Relaxed surfaces of MgAl2SiN4 (I-42m)

Miller indices refer to the conventional cell with roughly a = 4.5 Å, c = 8.5 Å. A slab's termination, or an adsorbate's site, needn't be the most stable one. Unless it was free, the lattice is the bulk crystal's, which may come from another functional.

A (102) slab (22 Al, 11 Mg, 44 N and 11 Si atoms), relaxed in r2SCAN+rVV10 with the first 36 atoms held:
88
Lattice="4.4609 0 0 0 12.2567 0 0 0 29.8058" pbc="T T F"
Mg 2.23 1.258 11.844
Al 2.23 4.322 11.844
Si 2.23 7.386 11.844
Al 2.23 10.45 11.844
N 3.217 8.832 11.94
N 3.474 11.881 11.925
N 1.244 7.396 13.293
N 0.987 10.445 13.277
Al 0 2.698 13.374
Mg 0 5.763 13.374
Al 0 8.827 13.374
Si 0 11.891 13.374
N 0.987 1.08 13.47
N 1.244 4.129 13.454
N 3.217 2.693 14.807
N 3.474 11.901 14.823
Al 2.23 1.075 14.903
Si 2.23 4.139 14.903
Al 2.23 7.203 14.903
Mg 2.23 10.267 14.903
N 3.217 5.585 14.999
N 3.474 8.634 14.983
N 0.987 7.198 16.336
Mg 0 2.515 16.432
N 1.244 4.149 16.352
Al 0 5.58 16.432
Si 0 8.644 16.432
Al 0 11.708 16.432
N 1.244 0.882 16.513
N 0.987 10.09 16.528
N 3.474 8.653 17.881
N 3.217 11.703 17.866
Si 2.23 0.892 17.962
Al 2.23 3.956 17.962
Mg 2.23 7.02 17.962
Al 2.23 10.084 17.962
N 0.809 4.642 7.143
N 1.243 1.602 7.193
Mg 0.125 12.234 7.218
Al 0.179 2.978 7.435
N 0.988 7.522 7.367
N 1.195 10.578 7.356
Al 0.18 9.14 7.505
Si 0.171 6.082 7.555
Al 2.219 1.404 8.724
Mg 2.236 4.459 8.682
N 3.424 6.136 8.749
N 3.22 9.169 8.678
Si 2.219 10.647 8.725
Al 2.246 7.582 8.785
N 3.239 12.062 8.824
N 3.453 2.858 8.879
N 0.992 1.431 10.239
N 1.27 10.643 10.234
Si 0.002 2.866 10.323
Al 0.005 12.073 10.29
N 0.995 4.326 10.391
Al 0.004 5.929 10.366
N 1.236 7.378 10.393
Mg 0.006 9.039 10.357
N 3.476 2.9 11.771
N 3.212 5.942 11.76
N 3.212 2.336 18.046
N 3.476 5.378 18.035
N 1.236 0.9 19.413
Al 0.004 2.349 19.44
N 0.995 3.953 19.415
Mg 0.006 11.496 19.448
Si 0.002 5.412 19.482
Al 0.005 8.462 19.515
N 0.992 6.847 19.567
N 1.27 9.891 19.572
N 3.453 5.42 20.927
Al 2.246 0.696 21.021
N 3.239 8.473 20.982
N 3.424 2.142 21.057
Mg 2.236 3.819 21.124
Al 2.219 6.874 21.081
Si 2.219 9.888 21.081
N 3.22 11.365 21.128
Si 0.171 2.196 22.251
Al 0.18 11.394 22.301
N 0.988 0.756 22.438
Al 0.179 5.3 22.371
N 1.195 9.957 22.45
N 1.243 6.676 22.613
Mg 0.125 8.301 22.587
N 0.809 3.636 22.662
